Relaxed point defects in MgTe (F-43m)

Each is one defect in a periodic cell, named by the atoms that it adds and removes. Nearby atoms may have rearranged, and its site needn't be the most stable one. Unless it was free, the lattice is the bulk crystal's, which may come from another functional.

One interstitial Mg atom (Mg65Te64, charge +2), relaxed in r2SCAN+rVV10:
129
Lattice="-12.8827 0 12.8827 0 12.8827 12.8827 -12.8827 12.8827 0" pbc="T T T"
Mg -3.22 3.221 0.01
Mg -0.078 0.081 0.079
Mg -6.36 6.363 0.082
Mg -9.656 9.671 0.202
Mg -3.221 0.008 3.221
Mg -6.432 3.22 3.223
Mg -0.009 3.219 3.219
Mg -3.22 6.431 3.222
Mg -9.654 6.439 3.254
Mg -12.887 9.672 3.254
Mg -6.431 9.658 3.257
Mg -9.666 12.894 3.257
Te -4.833 4.833 4.835
Te -8.051 8.056 4.839
Te -11.269 11.275 4.839
Te -14.49 14.49 4.833
Mg -6.364 0.079 6.361
Mg -3.222 3.218 6.432
Mg -9.656 3.257 6.433
Mg -6.442 6.446 6.445
Mg -0.08 6.36 6.361
Mg -12.874 6.454 6.449
Mg -16.07 9.671 6.436
Mg -3.252 9.659 6.436
Mg -12.878 12.883 6.446
Mg -9.667 16.074 6.436
Mg -9.659 9.667 6.455
Mg -6.447 12.88 6.452
Te -8.052 4.84 8.053
Te -11.269 8.058 8.054
Te -4.836 8.056 8.054
Te -14.486 11.275 8.054
Te -8.05 11.276 8.055
Te -17.716 14.492 8.07
Te -11.269 14.49 8.055
Te -14.494 17.713 8.068
Mg -9.66 0.202 9.659
Mg -12.889 3.256 9.667
Mg -6.433 3.256 9.656
Mg -16.071 6.438 9.668
Mg -3.252 6.437 9.656
Mg -9.66 6.456 9.661
Mg -19.126 9.667 9.662
Mg -12.87 9.666 9.662
Mg -6.451 9.665 9.662
Mg -0.196 9.665 9.66
Mg -16.07 12.892 9.657
Mg -9.66 12.875 9.662
Mg -3.252 12.892 9.668
Mg -12.889 16.073 9.657
Mg -6.433 16.073 9.67
Mg -9.659 19.129 9.666
Te -11.269 4.84 11.27
Te -14.486 8.057 11.27
Te -8.051 8.057 11.27
Te -17.684 11.302 11.301
Te -11.269 11.276 11.269
Te -4.837 11.275 11.27
Te -20.905 14.524 11.299
Te -14.492 14.496 11.28
Te -8.052 14.488 11.273
Te -17.713 17.717 11.278
Te -11.297 17.687 11.301
Te -14.52 20.911 11.298
Mg -9.666 3.255 12.888
Mg -12.88 6.445 12.878
Mg -6.447 6.453 12.874
Mg -16.07 9.659 12.89
Mg -9.662 9.664 12.869
Mg -3.251 9.671 12.888
Mg -19.301 12.908 12.905
Mg -12.873 12.877 12.874
Mg -6.443 12.881 12.882
Mg -16.101 16.109 12.883
Mg -9.654 16.072 12.891
Mg -12.898 19.311 12.903
Te -14.489 4.834 14.491
Te -17.711 8.072 14.496
Te -11.27 8.055 14.485
Te -20.901 11.306 14.528
Te -14.492 11.284 14.492
Te -8.054 11.272 14.486
Te -24.135 14.494 14.492
Te -17.705 14.506 14.502
Te -11.279 14.495 14.493
Te -4.833 14.492 14.492
Te -20.926 17.717 14.49
Te -14.497 17.715 14.5
Te -8.068 17.716 14.495
Te -17.713 20.933 14.491
Te -11.295 20.913 14.523
Te -14.491 24.14 14.493
Mg -9.669 6.433 16.068
Mg -12.891 9.656 16.067
Mg -6.435 9.668 16.07
Mg -16.102 12.886 16.105
Mg -9.657 12.89 16.069
Mg -19.324 16.108 16.105
Mg -12.88 16.109 16.103
Mg -16.102 19.331 16.104
Te -14.492 8.071 17.714
Te -17.712 11.284 17.717
Te -11.302 11.3 17.681
Te -20.926 14.498 17.717
Te -14.498 14.507 17.708
Te -8.072 14.493 17.714
Te -24.138 17.713 17.712
Te -17.706 17.713 17.708
Te -11.278 17.719 17.714
Te -20.909 20.907 17.682
Te -14.491 20.933 17.715
Te -17.715 24.138 17.714
Mg -9.665 9.661 19.122
Mg -12.901 12.906 19.302
Mg -16.103 16.109 19.326
Mg -19.305 19.309 19.306
Te -14.52 11.304 20.906
Te -17.712 14.497 20.93
Te -11.299 14.526 20.905
Te -20.906 17.688 20.91
Te -14.491 17.719 20.929
Te -24.141 20.947 20.948
Te -17.684 20.911 20.909
Te -20.951 24.14 20.947
Mg -22.545 22.543 22.546
Te -14.491 14.495 24.137
Te -17.712 17.716 24.139
Te -20.945 20.952 24.145
Te -24.138 24.143 24.14
